Relaxed point defects in KAlP2 (P212121)

Each is one defect in a periodic cell, named by the atoms that it adds and removes. Nearby atoms may have rearranged, and its site needn't be the most stable one. Unless it was free, the lattice is the bulk crystal's, which may come from another functional.

One Al vacancy (Al15K16P32, charge +1), relaxed in r2SCAN:
63
Lattice="10.5315 0 0 5.2657 -10.5268 0 0 0 -14.5225" pbc="T T T"
Al 11.184 -2.662 -14.504
Al 5.814 -2.596 -14.512
Al 8.242 -10.47 -14.375
Al 3.578 -5.408 -14.422
P 8.96 -8.354 -13.571
P 7.321 -6.762 -13.58
P 14.842 -9.135 -13.499
P 13.324 -7.447 -13.535
P 4.055 -3.432 -13.163
P 9.328 -3.395 -13.133
P 2.434 -1.889 -13.128
P 7.654 -1.929 -13.123
K 11.779 -9.799 -11.555
K 11.936 -4.665 -11.621
K 6.665 -9.685 -11.441
K 6.565 -4.424 -11.395
K 3.954 -7.16 -10.379
K 9.083 -7.042 -10.367
K 3.91 -1.906 -10.178
K 9.265 -1.881 -10.205
P 8.128 -9.701 -8.551
P 13.38 -9.709 -8.59
P 11.773 -6.097 -8.576
P 2.809 -4.516 -8.609
P 8.076 -4.504 -8.564
P 6.543 -0.757 -8.557
P 6.508 -6.083 -8.531
P 1.281 -0.736 -8.524
Al 9.967 -10.476 -7.253
Al 15.211 -10.467 -7.253
Al 9.93 -5.26 -7.284
Al 4.649 -5.248 -7.274
Al 2.048 -2.65 -7.319
Al 7.302 -2.643 -7.298
Al 7.304 -7.911 -7.223
Al 12.571 -7.917 -7.243
P 9.158 -7.09 -5.952
P 5.463 -3.401 -6.014
P 10.742 -3.404 -6.038
P 3.889 -1.836 -6.045
P 9.158 -1.839 -6.04
P 5.456 -8.655 -5.894
P 10.735 -8.666 -5.907
P 3.878 -7.08 -5.932
K 6.552 -5.956 -4.282
K 11.795 -5.991 -4.302
K 1.272 -0.761 -4.325
K 6.546 -0.774 -4.221
K 9.344 -3.457 -3.179
K 3.977 -3.334 -3.117
K 9.096 -8.54 -2.908
K 14.445 -8.458 -2.799
P 6.755 -4.265 -1.426
P 10.259 -0.978 -1.408
P 11.754 -9.845 -1.262
P 10.485 -5.967 -1.306
P 12.17 -4.53 -1.152
P 4.81 -0.777 -1.223
P 5.849 -6.213 -0.845
P 5.938 -9.645 -0.644
Al 11.155 -7.877 -0.105
Al 8.609 -5.052 -0.089
Al 8.362 -0.308 -0.113

One Al vacancy (Al15K16P32, charge +3), loosely relaxed in r2SCAN:
63
Lattice="10.5315 0 0 5.2657 -10.5268 0 0 0 -14.5225" pbc="T T T"
Al 5.814 -2.582 -14.487
Al 11.176 -2.529 -14.479
Al 13.672 -10.489 -14.409
Al 3.243 -5.161 -14.441
Al 3.385 -0.103 -14.409
P 7.422 -7.718 -14.098
P 9.193 -3.534 -13.546
P 12.921 -7.15 -13.324
P 9.243 -8.62 -13.226
P 7.719 -1.921 -13.238
P 4.034 -3.387 -13.119
P 2.445 -1.842 -13.102
P 14.313 -8.685 -12.984
K 6.634 -4.687 -11.632
K 6.534 -9.724 -11.494
K 11.63 -9.898 -11.414
K 11.778 -4.471 -11.449
K 9.196 -1.858 -10.302
K 3.889 -7.06 -10.203
K 9.268 -7.193 -10.117
K 3.959 -1.953 -10.149
P 8.094 -9.775 -8.57
P 13.391 -9.746 -8.565
P 6.549 -6.042 -8.588
P 8.122 -4.466 -8.618
P 11.82 -6.019 -8.5
P 2.846 -4.474 -8.523
P 1.261 -0.799 -8.518
P 6.566 -0.778 -8.504
Al 9.952 -10.494 -7.273
Al 7.306 -7.916 -7.297
Al 12.606 -7.908 -7.27
Al 4.716 -5.239 -7.266
Al 9.945 -5.191 -7.263
Al 7.358 -2.652 -7.266
Al 15.227 -10.497 -7.24
Al 2.045 -2.647 -7.234
P 9.168 -7.091 -6.062
P 10.74 -8.646 -6.018
P 3.93 -7.099 -5.989
P 5.504 -3.402 -5.984
P 3.927 -1.838 -6.012
P 9.172 -1.82 -5.955
P 5.499 -8.664 -5.948
P 10.737 -3.388 -5.92
K 11.833 -6.008 -4.339
K 6.554 -0.705 -4.341
K 6.63 -6.035 -4.249
K 1.318 -0.731 -4.199
K 9.285 -8.674 -3.15
K 3.902 -3.424 -3.165
K 14.562 -8.615 -2.964
K 9.212 -3.203 -2.911
P 10.413 -6.038 -1.426
P 5.073 -0.837 -1.357
P 11.889 -9.772 -1.3
P 5.044 -6.056 -1.169
P 6.482 -4.513 -1.224
P 11.933 -4.426 -1.224
P 6.922 -9.436 -1.041
P 10.512 -0.4 -0.936
Al 8.438 -5.49 -0.299
Al 11.072 -7.892 -0.086

One Al vacancy (Al15K16P32, charge -1), loosely relaxed in r2SCAN:
63
Lattice="10.5315 0 0 5.2657 -10.5268 0 0 0 -14.5225" pbc="T T T"
Al 3.318 -5.322 -14.481
Al 5.883 -2.599 -14.502
Al 11.179 -2.611 -14.475
Al 3.268 -0.021 -14.454
Al 8.526 -0.01 -14.516
P 7.489 -7.292 -13.737
P 14.644 -8.543 -13.574
P 9.285 -8.589 -13.321
P 9.298 -3.484 -13.255
P 12.945 -7.147 -13.246
P 4.048 -3.433 -13.205
P 2.482 -1.863 -13.154
P 7.748 -1.878 -13.205
K 6.55 -9.703 -11.744
K 6.607 -4.71 -11.727
K 11.884 -9.778 -11.617
K 11.912 -4.547 -11.554
K 3.907 -7.159 -10.386
K 9.124 -7.094 -10.421
K 3.94 -1.901 -10.256
K 9.185 -1.899 -10.302
P 8.067 -9.732 -8.598
P 13.352 -9.73 -8.563
P 6.488 -6.07 -8.566
P 2.79 -4.497 -8.556
P 8.054 -4.488 -8.594
P 1.234 -0.784 -8.555
P 11.753 -6.074 -8.532
P 6.511 -0.773 -8.535
Al 9.907 -10.487 -7.27
Al 7.279 -7.918 -7.265
Al 4.644 -5.258 -7.259
Al 9.896 -5.24 -7.266
Al 7.284 -2.651 -7.274
Al 2.01 -2.645 -7.266
Al 15.197 -10.499 -7.247
Al 12.549 -7.916 -7.241
P 9.109 -7.09 -5.976
P 5.453 -3.422 -5.972
P 10.702 -3.408 -5.963
P 3.874 -1.845 -6.007
P 9.129 -1.837 -5.989
P 5.454 -8.678 -5.926
P 10.685 -8.664 -5.948
P 3.873 -7.106 -5.946
K 11.794 -6.011 -4.263
K 6.531 -0.711 -4.257
K 6.512 -6.071 -4.1
K 1.311 -0.749 -4.144
K 4.04 -3.441 -2.986
K 9.162 -8.576 -2.877
K 9.248 -3.267 -2.907
K 14.605 -8.559 -2.725
P 10.421 -5.989 -1.359
P 11.911 -9.781 -1.298
P 6.62 -4.443 -1.253
P 12.005 -4.437 -1.276
P 5.051 -0.802 -1.312
P 10.458 -0.73 -1.177
P 6.623 -9.535 -0.898
P 5.291 -6.202 -0.946
Al 11.146 -7.864 -0.055
Al 8.51 -5.323 -0.101

One Al vacancy (Al15K16P32, charge -3), relaxed in r2SCAN:
63
Lattice="10.5315 0 0 5.2657 -10.5268 0 0 0 -14.5225" pbc="T T T"
Al 11.08 -2.648 -14.512
Al 13.768 -10.488 -14.413
Al 8.477 -5.367 -14.448
P 9.337 -8.779 -13.297
P 12.92 -7.061 -13.265
P 4.037 -3.442 -13.265
P 2.441 -1.899 -13.258
P 9.25 -3.429 -13.195
P 7.685 -1.842 -13.164
P 14.391 -8.685 -13.087
P 7.943 -7.093 -13.001
K 6.521 -9.695 -12.074
K 6.64 -4.638 -11.636
K 11.855 -4.536 -11.606
K 11.857 -9.763 -11.501
K 3.933 -7.145 -10.355
K 3.903 -1.785 -10.412
K 9.188 -1.782 -10.354
K 9.282 -7.231 -10.237
P 8.07 -9.742 -8.582
P 2.836 -4.47 -8.578
P 8.089 -4.48 -8.572
P 1.239 -0.786 -8.554
P 13.343 -9.742 -8.519
P 6.513 -6.05 -8.523
P 11.8 -6.046 -8.528
P 6.506 -0.785 -8.508
Al 9.909 -10.491 -7.257
Al 7.281 -7.924 -7.26
Al 9.93 -5.251 -7.264
Al 7.29 -2.661 -7.267
Al 2.034 -2.642 -7.285
Al 15.201 -10.506 -7.248
Al 12.565 -7.906 -7.242
Al 4.664 -5.24 -7.25
P 10.711 -8.666 -5.955
P 3.884 -7.109 -5.987
P 9.133 -7.1 -5.994
P 5.449 -3.396 -5.957
P 10.74 -3.435 -5.977
P 9.155 -1.87 -6.014
P 3.87 -1.828 -6.001
P 5.454 -8.681 -5.934
K 6.542 -5.979 -4.214
K 1.176 -0.822 -4.241
K 6.657 -0.71 -4.183
K 11.925 -6.099 -4.107
K 9.253 -3.429 -2.961
K 9.169 -8.662 -2.906
K 3.848 -3.151 -2.942
K 14.725 -8.51 -2.469
P 5.001 -5.777 -1.594
P 6.73 -9.987 -1.463
P 11.97 -9.709 -1.3
P 10.29 -6.063 -1.33
P 11.865 -4.491 -1.263
P 6.695 -4.428 -1.257
P 5.161 -0.77 -1.323
P 10.285 -0.846 -1.251
Al 3.303 -5.3 -0.089
Al 3.226 -0.082 -0.095
Al 11.121 -7.88 -0.004
Al 5.911 -2.602 -0.012

One Al vacancy (Al15K16P32, charge +2, atomic moments summing to 0.5 μB), relaxed in r2SCAN:
63
Lattice="10.5315 0 0 5.2657 -10.5268 0 0 0 -14.5225" pbc="T T T"
Al 11.207 -2.65 -14.507
Al 8.27 -10.475 -14.377
Al 3.571 -5.407 -14.417
P 8.95 -8.344 -13.61
P 13.321 -7.456 -13.558
P 7.321 -6.767 -13.572
P 14.828 -9.127 -13.503
P 4.047 -3.439 -13.162
P 9.335 -3.37 -13.162
P 2.45 -1.878 -13.125
P 7.637 -1.946 -13.13
K 11.922 -4.667 -11.612
K 11.776 -9.802 -11.534
K 6.652 -9.683 -11.416
K 6.549 -4.425 -11.369
K 3.945 -7.155 -10.357
K 9.094 -7.058 -10.336
K 3.921 -1.908 -10.159
K 9.271 -1.895 -10.189
P 13.384 -9.708 -8.594
P 11.775 -6.092 -8.578
P 2.81 -4.515 -8.62
P 8.078 -4.506 -8.552
P 6.551 -0.752 -8.558
P 8.128 -9.706 -8.544
P 6.511 -6.078 -8.522
P 1.286 -0.732 -8.5
Al 9.977 -10.47 -7.256
Al 9.937 -5.26 -7.281
Al 4.643 -5.246 -7.28
Al 2.048 -2.661 -7.318
Al 7.309 -2.636 -7.299
Al 15.207 -10.458 -7.248
Al 7.305 -7.909 -7.221
Al 12.573 -7.913 -7.249
P 3.896 -1.834 -6.06
P 9.163 -7.093 -5.955
P 5.462 -3.395 -6.026
P 10.747 -3.405 -6.032
P 9.163 -1.838 -6.04
P 10.742 -8.664 -5.911
P 5.456 -8.648 -5.892
P 3.878 -7.077 -5.942
K 1.28 -0.754 -4.354
K 11.797 -5.991 -4.313
K 6.557 -5.948 -4.313
K 6.554 -0.77 -4.242
K 9.338 -3.456 -3.189
K 3.962 -3.347 -3.147
K 9.104 -8.539 -2.942
K 14.431 -8.453 -2.832
P 6.755 -4.295 -1.426
P 10.245 -0.956 -1.391
P 11.744 -9.849 -1.256
P 10.498 -5.959 -1.297
P 4.822 -0.786 -1.217
P 12.165 -4.526 -1.13
P 5.842 -6.222 -0.806
P 5.925 -9.656 -0.601
Al 11.153 -7.878 -0.119
Al 8.614 -5.051 -0.089
Al 8.336 -0.312 -0.101
Al 5.805 -2.618 0.001

One Al vacancy (Al15K16P32, charge -2, atomic moments summing to 0.5 μB), loosely relaxed in r2SCAN:
63
Lattice="10.5315 0 0 5.2657 -10.5268 0 0 0 -14.5225" pbc="T T T"
Al 5.925 -2.585 -14.506
Al 11.128 -2.639 -14.492
Al 13.792 -10.503 -14.379
P 9.288 -8.658 -13.369
P 7.682 -7.192 -13.386
P 12.96 -7.081 -13.254
P 4.055 -3.43 -13.254
P 9.297 -3.492 -13.189
P 2.469 -1.873 -13.21
P 7.74 -1.895 -13.145
P 14.379 -8.733 -13
K 6.547 -9.714 -11.841
K 6.582 -4.658 -11.662
K 11.936 -4.498 -11.559
K 11.747 -9.803 -11.496
K 9.177 -7.101 -10.422
K 3.873 -7.151 -10.287
K 3.932 -1.879 -10.316
K 9.174 -1.804 -10.312
P 8.081 -9.724 -8.605
P 6.498 -6.06 -8.559
P 2.803 -4.491 -8.557
P 8.066 -4.481 -8.591
P 1.244 -0.775 -8.559
P 13.332 -9.735 -8.517
P 11.766 -6.07 -8.526
P 6.502 -0.78 -8.508
Al 9.904 -10.488 -7.259
Al 15.197 -10.5 -7.251
Al 7.283 -7.914 -7.274
Al 4.655 -5.251 -7.259
Al 9.904 -5.247 -7.275
Al 7.285 -2.656 -7.273
Al 2.019 -2.639 -7.28
Al 12.55 -7.915 -7.226
P 3.885 -7.11 -5.982
P 9.118 -7.092 -5.988
P 5.442 -3.404 -5.978
P 10.717 -3.422 -5.992
P 9.141 -1.853 -6.014
P 3.864 -1.834 -6.006
P 5.463 -8.68 -5.946
P 10.69 -8.665 -5.946
K 6.539 -6.006 -4.191
K 11.871 -6.024 -4.208
K 1.223 -0.824 -4.19
K 6.596 -0.721 -4.199
K 9.272 -3.369 -2.983
K 3.999 -3.304 -2.957
K 9.181 -8.656 -2.912
K 14.694 -8.542 -2.624
P 6.696 -9.879 -1.36
P 10.366 -6.027 -1.362
P 5.154 -5.937 -1.369
P 11.989 -9.725 -1.265
P 11.941 -4.452 -1.276
P 6.699 -4.382 -1.293
P 5.155 -0.759 -1.273
P 10.327 -0.811 -1.211
Al 3.339 -5.299 -0.065
Al 3.212 -0.069 -0.069
Al 11.167 -7.846 -0.04
Al 8.51 -5.307 -0.044

One P vacancy (Al16K16P31, charge +1), relaxed in r2SCAN:
63
Lattice="10.5315 0 0 5.2657 -10.5268 0 0 0 -14.5225" pbc="T T T"
Al 11.118 -7.846 -14.516
Al 3.201 -5.27 -14.504
Al 5.841 -2.596 -14.51
P 9.25 -8.659 -13.259
P 9.289 -3.426 -13.288
P 7.717 -1.857 -13.262
P 14.542 -8.682 -13.245
P 7.674 -7.093 -13.23
P 12.957 -7.11 -13.198
P 3.979 -3.392 -13.238
P 2.396 -1.82 -13.221
K 11.808 -9.848 -11.651
K 6.629 -4.444 -11.566
K 6.642 -9.69 -11.46
K 11.869 -4.506 -11.462
K 9.224 -1.798 -10.385
K 3.921 -7.166 -10.287
K 9.286 -7.149 -10.285
K 3.792 -1.876 -10.267
P 13.182 -9.821 -8.712
P 6.644 -5.951 -8.685
P 8.212 -4.389 -8.601
P 6.378 -0.871 -8.581
P 8.011 -9.692 -8.379
P 2.861 -4.539 -8.439
P 1.179 -0.718 -8.403
P 11.84 -6.092 -8.302
Al 15.027 -10.33 -7.332
Al 12.638 -8.061 -7.264
Al 7.182 -7.767 -7.292
Al 4.806 -5.374 -7.32
Al 7.288 -2.64 -7.259
Al 9.918 -5.201 -7.173
Al 2.009 -2.652 -7.205
Al 4.639 -0.018 -7.186
P 4.652 -7.877 -6.46
P 9.093 -1.687 -5.966
P 10.731 -8.689 -5.906
P 9.113 -7.113 -5.943
P 5.48 -3.529 -5.93
P 10.649 -3.295 -5.917
P 3.905 -1.941 -5.945
K 11.841 -5.922 -4.292
K 1.328 -0.673 -4.32
K 6.496 -0.821 -4.153
K 6.633 -6.028 -4.111
K 14.459 -8.7 -3.082
K 9.309 -8.637 -2.953
K 9.212 -3.335 -2.969
K 3.962 -3.33 -2.931
P 6.632 -9.698 -1.332
P 5.024 -6.036 -1.316
P 10.333 -6.034 -1.327
P 6.603 -4.465 -1.258
P 11.902 -4.462 -1.292
P 5.06 -0.756 -1.27
P 10.34 -0.758 -1.349
P 11.904 -9.719 -1.247
Al 8.464 -10.518 -0.002
Al 5.841 -7.859 -0.019
Al 8.482 -5.284 -0.017
Al 11.122 -2.592 -0.03
Al 8.51 -0.014 -0.012

One P vacancy (Al16K16P31, charge -1), relaxed in r2SCAN:
63
Lattice="10.5315 0 0 5.2657 -10.5268 0 0 0 -14.5225" pbc="T T T"
Al 8.481 -5.267 -14.499
Al 11.112 -2.606 -14.521
Al 8.477 -0.021 -14.521
P 9.274 -8.693 -13.265
P 14.537 -8.683 -13.266
P 4.009 -3.422 -13.262
P 7.695 -7.121 -13.222
P 12.962 -7.11 -13.241
P 9.26 -3.4 -13.227
P 2.435 -1.848 -13.238
P 7.672 -1.834 -13.204
K 6.605 -9.788 -11.544
K 6.607 -4.537 -11.45
K 11.87 -4.475 -11.478
K 11.9 -9.674 -11.398
K 3.919 -7.119 -10.262
K 4.061 -1.957 -10.274
K 9.126 -7.143 -10.204
K 9.193 -1.884 -10.187
P 8.198 -9.836 -8.734
P 1.368 -0.877 -8.703
P 2.829 -4.54 -8.598
P 11.76 -6.083 -8.519
P 8.015 -4.55 -8.509
P 6.67 -0.694 -8.522
P 13.494 -9.615 -8.428
P 6.43 -6.148 -8.389
Al 9.997 -10.495 -7.314
Al 15.532 -10.297 -7.309
Al 7.118 -8.228 -7.292
Al 2.071 -2.701 -7.327
Al 7.372 -2.595 -7.268
Al 9.883 -5.28 -7.245
Al 12.643 -7.796 -7.068
Al 4.559 -5.293 -7.102
P 3.911 -1.832 -6.057
P 9.278 -1.697 -6.082
P 9.022 -7.224 -6.049
P 5.522 -3.367 -5.999
P 10.74 -3.387 -5.992
P 10.699 -8.688 -5.948
P 3.707 -6.872 -5.651
K 6.502 -6.041 -4.328
K 1.364 -0.733 -4.307
K 6.556 -0.744 -4.306
K 11.604 -5.98 -4.228
K 3.944 -3.555 -3.182
K 9.216 -3.357 -3.09
K 9.273 -8.644 -3.022
K 14.451 -8.646 -3.049
P 6.627 -9.731 -1.308
P 11.893 -9.745 -1.284
P 5.077 -6.043 -1.302
P 10.315 -6.035 -1.273
P 6.646 -4.469 -1.283
P 11.889 -4.465 -1.266
P 5.058 -0.799 -1.337
P 10.322 -0.783 -1.315
Al 5.858 -7.871 -0.011
Al 11.12 -7.88 -0.006
Al 3.226 -5.278 -0.011
Al 5.853 -2.612 -0.015
Al 3.224 -0.025 -0.025

One interstitial K atom (Al16K17P32, charge +1), relaxed in r2SCAN:
65
Lattice="10.5315 0 0 5.2657 -10.5268 0 0 0 -14.5225" pbc="T T T"
Al 8.476 -10.463 -14.505
Al 11.095 -7.816 -14.515
P 14.525 -8.65 -13.272
P 7.623 -7.069 -13.307
P 9.289 -3.439 -13.287
P 3.984 -3.346 -13.321
P 7.723 -1.874 -13.299
P 2.405 -1.78 -13.251
P 9.245 -8.599 -13.177
P 12.945 -7.069 -13.208
K 11.953 -9.92 -11.833
K 6.402 -4.415 -11.535
K 12.116 -4.313 -11.509
K 6.611 -9.618 -11.441
K 9.361 -5.936 -11.061
K 3.902 -7.146 -10.286
K 3.829 -1.81 -10.299
K 9.138 -1.81 -10.333
K 10.361 -8.458 -9.559
P 13.27 -9.721 -8.613
P 6.506 -6.048 -8.611
P 2.839 -4.428 -8.555
P 8.039 -4.437 -8.589
P 6.426 -0.765 -8.571
P 7.966 -9.835 -8.483
P 11.793 -5.972 -8.548
P 1.143 -0.85 -8.517
Al 15.108 -10.493 -7.272
Al 7.244 -7.904 -7.312
Al 12.58 -7.864 -7.253
Al 4.679 -5.232 -7.282
Al 9.884 -5.208 -7.294
Al 7.234 -2.624 -7.282
Al 1.976 -2.664 -7.229
Al 4.572 -0.049 -7.179
P 9.112 -7.1 -6.065
P 5.412 -8.662 -6.005
P 10.693 -8.663 -6.049
P 3.868 -7.066 -5.994
P 5.443 -3.418 -5.952
P 10.641 -3.395 -5.959
P 9.067 -1.818 -5.994
P 3.83 -1.888 -5.921
K 11.779 -5.988 -4.27
K 1.233 -0.732 -4.279
K 6.54 -6.033 -4.248
K 6.517 -0.764 -4.203
K 9.237 -8.643 -3.077
K 14.469 -8.634 -3.054
K 3.94 -3.354 -2.994
K 9.209 -3.356 -3.031
P 6.634 -9.695 -1.312
P 5.024 -6.011 -1.343
P 10.309 -6.026 -1.337
P 11.88 -4.455 -1.303
P 6.599 -4.438 -1.332
P 10.34 -0.754 -1.346
P 5.046 -0.711 -1.286
P 11.892 -9.682 -1.241
Al 5.807 -7.851 -0.065
Al 8.447 -5.259 -0.075
Al 5.85 -2.573 -0.057
Al 3.199 -5.25 -0.023
Al 11.126 -2.581 -0.039
Al 8.514 -0.002 -0.043

One interstitial Al atom (Al17K16P32, charge +3), relaxed in r2SCAN:
65
Lattice="10.5315 0 0 5.2657 -10.5268 0 0 0 -14.5225" pbc="T T T"
Al 11.15 -7.877 -14.485
Al 3.121 -5.261 -14.505
Al 11.111 -2.704 -14.468
Al 5.944 -2.613 -14.489
Al 3.275 -0.109 -14.482
Al 8.564 -0.103 -14.495
P 7.714 -7.229 -13.65
P 14.672 -8.621 -13.308
P 4.041 -3.451 -13.305
P 9.252 -8.707 -13.222
P 13.021 -7.132 -13.169
P 2.449 -1.907 -13.197
P 7.764 -1.873 -13.154
P 9.288 -3.502 -13.127
Al 5.445 -6.515 -12.964
K 6.579 -9.827 -11.436
K 11.86 -9.769 -11.439
K 11.923 -4.548 -11.426
K 6.422 -3.804 -10.952
K 9.079 -7.013 -10.324
K 3.779 -1.808 -10.212
K 9.3 -1.943 -10.133
K 3.879 -7.21 -10.029
P 13.331 -9.795 -8.563
P 8.107 -9.738 -8.565
P 2.812 -4.488 -8.551
P 6.502 -0.846 -8.555
P 11.781 -6.077 -8.52
P 6.528 -6.023 -8.457
P 1.27 -0.768 -8.472
P 8.093 -4.515 -8.406
Al 9.944 -10.524 -7.256
Al 7.326 -7.941 -7.253
Al 15.182 -10.494 -7.248
Al 12.554 -7.956 -7.25
Al 9.969 -5.292 -7.208
Al 4.625 -5.22 -7.216
Al 2.033 -2.665 -7.25
Al 7.281 -2.638 -7.201
P 5.463 -8.657 -5.982
P 3.87 -7.109 -5.991
P 9.169 -7.15 -5.961
P 10.713 -3.408 -5.986
P 3.884 -1.85 -5.984
P 9.146 -1.828 -5.971
P 10.742 -8.718 -5.933
P 5.446 -3.413 -5.913
K 1.269 -0.78 -4.4
K 6.543 -6.054 -4.279
K 11.825 -6.027 -4.291
K 6.542 -0.814 -4.214
K 14.392 -8.838 -3.201
K 9.238 -3.494 -3.149
K 9.275 -8.711 -3.047
K 3.936 -3.309 -3.003
P 6.725 -10.044 -1.457
P 10.359 -6.088 -1.298
P 11.895 -4.502 -1.309
P 6.667 -4.444 -1.333
P 10.304 -0.946 -1.317
P 11.979 -9.73 -1.172
P 5.16 -0.769 -1.223
P 5.185 -6.014 -0.893
Al 5.95 -8.187 -0.399
Al 8.549 -5.204 -0.062

One interstitial Al atom (Al17K16P32, charge -1), relaxed in r2SCAN:
65
Lattice="10.5315 0 0 5.2657 -10.5268 0 0 0 -14.5225" pbc="T T T"
Al 10.895 -8.126 -14.508
Al 5.436 -7.583 -14.455
Al 3.229 -0.256 -14.462
Al 7.992 -5.224 -14.386
Al 8.147 -7.999 -14.008
P 12.643 -6.959 -13.452
P 14.177 -8.588 -13.367
P 9.121 -3.406 -13.392
P 7.519 -1.835 -13.265
P 3.853 -3.463 -13.179
P 2.233 -1.917 -13.136
P 9.59 -9.384 -12.905
P 6.788 -6.584 -12.803
K 6.479 -9.707 -11.507
K 11.788 -4.479 -11.478
K 12.135 -9.605 -11.26
K 6.424 -3.976 -11.088
K 4.119 -6.861 -10.618
K 9.16 -7.087 -10.513
K 3.995 -1.568 -10.487
K 9.35 -1.867 -10.41
P 8.25 -9.735 -8.579
P 12.003 -6.1 -8.607
P 3.033 -4.492 -8.614
P 8.319 -4.521 -8.556
P 13.635 -9.76 -8.519
P 6.718 -6.078 -8.5
P 1.426 -0.805 -8.546
P 6.776 -0.805 -8.538
Al 10.137 -10.503 -7.329
Al 12.8 -7.909 -7.274
Al 4.848 -5.271 -7.265
Al 10.179 -5.292 -7.28
Al 2.224 -2.677 -7.3
Al 7.545 -2.675 -7.272
Al 7.492 -7.935 -7.234
Al 10.165 -0.025 -7.18
P 5.66 -3.409 -6.051
P 4.079 -1.828 -6.08
P 10.947 -8.702 -6.019
P 9.371 -7.127 -6.006
P 10.965 -3.489 -5.96
P 5.674 -8.702 -5.89
P 4.077 -7.112 -5.946
P 9.379 -1.912 -5.938
K 6.69 -0.858 -4.299
K 6.73 -6.116 -4.156
K 1.383 -1.207 -3.823
K 11.72 -6.375 -3.748
K 8.99 -9.081 -3.409
K 4.028 -3.538 -3.382
K 14.553 -8.742 -3.059
K 9.186 -3.586 -2.936
P 12.002 -4.007 -1.663
P 11.714 -9.806 -1.475
P 4.81 -5.963 -1.496
P 4.898 -0.892 -1.509
P 6.391 -4.403 -1.399
P 6.612 -9.516 -1.051
P 9.256 -6.808 -1.139
P 10.272 -0.596 -1.097
Al 2.955 -5.068 -0.245
Al 13.509 -10.513 -0.051
Al 11.064 -2.608 -0.116
Al 5.635 -2.622 -0.026

One interstitial Al atom (Al17K16P32, charge -3), loosely relaxed in r2SCAN:
65
Lattice="10.5315 0 0 5.2657 -10.5268 0 0 0 -14.5225" pbc="T T T"
Al 11.08 -7.973 -14.473
Al 3.348 -5.389 -14.511
Al 5.824 -2.723 -14.492
Al 11.032 -2.73 -14.512
Al 8.439 -0.112 -14.513
P 7.553 -7.25 -13.595
P 14.546 -8.679 -13.433
P 12.953 -7.177 -13.251
P 2.337 -1.916 -13.275
P 9.226 -8.819 -13.225
P 3.97 -3.504 -13.228
P 9.191 -3.531 -13.199
P 7.642 -1.908 -13.159
Al 5.482 -6.661 -12.475
K 6.477 -9.803 -11.489
K 12.047 -4.594 -11.27
K 11.722 -9.205 -11.035
K 6.17 -3.892 -10.766
K 8.634 -6.873 -10.58
K 3.978 -1.344 -10.606
K 9.265 -1.943 -10.201
K 3.887 -7.066 -9.68
P 11.295 -6.723 -8.876
P 3.526 -3.94 -8.854
P 13.426 -9.879 -8.455
P 8.236 -9.664 -8.516
P 6.569 -0.904 -8.484
P 1.399 -0.732 -8.487
P 8.208 -4.499 -8.396
P 6.647 -6.036 -8.232
Al 10.085 -5.493 -7.351
Al 2.351 -2.636 -7.393
Al 12.435 -8.004 -7.341
Al 4.756 -5.015 -7.252
Al 10.036 -10.51 -7.166
Al 10.045 -0.023 -7.219
Al 7.458 -7.921 -7.113
Al 7.383 -2.695 -7.135
P 3.846 -7.038 -6.202
P 10.994 -3.553 -6.159
P 5.44 -8.623 -5.986
P 9.382 -1.979 -6.005
P 3.972 -1.768 -5.81
P 10.852 -8.767 -5.732
P 9.283 -7.17 -5.744
P 5.552 -3.329 -5.729
K 6.563 -6.01 -4.432
K 1.303 -0.793 -4.326
K 11.953 -6.079 -4.169
K 6.702 -0.878 -4.09
K 14.393 -8.738 -3.186
K 9.357 -3.641 -3.195
K 3.842 -3.316 -2.976
K 9.202 -8.727 -2.908
P 4.967 -6.003 -1.697
P 6.543 -9.884 -1.389
P 6.589 -4.474 -1.438
P 11.867 -9.806 -1.253
P 5.033 -0.859 -1.256
P 10.226 -0.93 -1.35
P 10.29 -6.118 -1.238
P 11.892 -4.574 -1.214
Al 5.717 -7.85 -0.386
Al 8.364 -5.3 -0.059
Al 3.145 -0.099 -0.016

One interstitial Al atom (Al17K16P32, charge +2, atomic moments summing to 0.4 μB), loosely relaxed in r2SCAN:
65
Lattice="10.5315 0 0 5.2657 -10.5268 0 0 0 -14.5225" pbc="T T T"
Al 11.142 -7.886 -14.493
Al 3.126 -5.234 -14.48
Al 11.113 -2.692 -14.479
Al 5.907 -2.616 -14.471
Al 3.258 -0.108 -14.503
Al 8.547 -0.105 -14.503
P 7.715 -7.239 -13.664
P 14.668 -8.632 -13.318
P 9.254 -8.725 -13.222
P 13.016 -7.139 -13.187
P 4.018 -3.431 -13.241
P 2.416 -1.875 -13.19
P 7.751 -1.879 -13.155
P 9.287 -3.499 -13.146
Al 5.441 -6.497 -12.977
K 6.592 -9.796 -11.408
K 11.863 -9.768 -11.428
K 11.924 -4.534 -11.41
K 6.413 -3.871 -10.952
K 9.076 -6.999 -10.328
K 3.786 -1.802 -10.212
K 9.289 -1.939 -10.143
K 3.895 -7.195 -10.033
P 13.337 -9.794 -8.559
P 8.114 -9.727 -8.544
P 6.537 -6.051 -8.485
P 11.78 -6.071 -8.507
P 2.829 -4.494 -8.535
P 8.115 -4.505 -8.453
P 6.509 -0.851 -8.536
P 1.275 -0.772 -8.483
Al 9.946 -10.522 -7.243
Al 15.191 -10.502 -7.247
Al 12.558 -7.951 -7.248
Al 7.324 -7.919 -7.234
Al 9.952 -5.274 -7.199
Al 4.669 -5.235 -7.22
Al 2.045 -2.663 -7.244
Al 7.3 -2.668 -7.206
P 5.462 -8.671 -5.967
P 3.879 -7.113 -5.986
P 10.736 -3.409 -5.958
P 3.887 -1.847 -5.971
P 9.156 -1.838 -5.973
P 10.751 -8.712 -5.927
P 9.173 -7.139 -5.937
P 5.456 -3.417 -5.914
K 1.274 -0.783 -4.408
K 6.537 -6.059 -4.275
K 11.825 -6.024 -4.297
K 6.535 -0.815 -4.235
K 14.389 -8.835 -3.195
K 9.286 -8.717 -3.053
K 9.233 -3.494 -3.149
K 3.94 -3.321 -3.019
P 6.711 -10.029 -1.489
P 10.363 -6.084 -1.304
P 11.904 -4.497 -1.309
P 6.656 -4.442 -1.315
P 10.297 -0.938 -1.33
P 11.962 -9.743 -1.184
P 5.142 -0.79 -1.242
P 5.166 -6.016 -0.914
Al 5.947 -8.183 -0.402
Al 8.547 -5.215 -0.066
